Relaxed surfaces of La2Co2Ge2N (C2/m)

Miller indices refer to the conventional cell with roughly a = 11.1 Å, b = 4.1 Å, c = 7.2 Å, beta = 129.0°. A slab's termination, or an adsorbate's site, needn't be the most stable one. Unless it was free, the lattice is the bulk crystal's, which may come from another functional.

A (001) slab (4 Co, 4 Ge, 4 La and 2 N atoms, net moment 5.3 μB), relaxed in r2SCAN:
14
Lattice="4.0086 0 0 -2.0043 5.6328 0 0 0 24.4796" pbc="T T F"
Ge 2.004 2.436 7.935
La 0 4.914 7.887
Co 0 1.753 9.002
N 2.004 5.59 9.356
Co 2.004 3.842 9.877
Ge 0 3.146 10.943
La 2.004 0.656 11.025
Ge 0 1.18 13.537
La 2.004 3.67 13.454
Co 2.004 0.484 14.603
N 0 4.369 15.124
Co 0 2.574 15.477
Ge 2.004 1.89 16.545
La 2.004 5.045 16.592

A (111) slab (8 Co, 8 Ge, 8 La and 4 N atoms, net moment 3.9 μB), relaxed in r2SCAN:
28
Lattice="5.9788 0 0 2.7322 7.6835 0 0 0 25.4131" pbc="T T F"
La 3.366 2.752 8.144
Co 7.484 5.179 8.297
Ge 6.182 7.068 8.287
N 3.25 5.122 8.662
Ge 6.301 3.239 8.78
La 0.461 0.055 9.011
Co 4.99 5.241 9.173
Co 6.252 7.68 10.611
Ge 2.193 1.916 11.035
La 1.974 5.103 11.005
N 5.219 0.076 11.276
Ge 4.931 5.94 11.473
La 5.111 2.623 11.77
Co 0.909 0.143 12.031
Co 2.156 2.475 13.382
La 6.665 7.677 13.643
Ge 6.845 4.361 13.94
N 3.825 2.542 14.137
Ge 0.872 0.701 14.378
La 3.823 5.198 14.408
Co 5.525 2.621 14.802
Co 6.786 5.06 16.24
La 2.604 2.562 16.403
Ge 5.476 7.062 16.633
N 2.548 5.179 16.751
Ge 5.594 3.232 17.126
Co 4.292 5.121 17.116
La 8.41 7.549 17.269
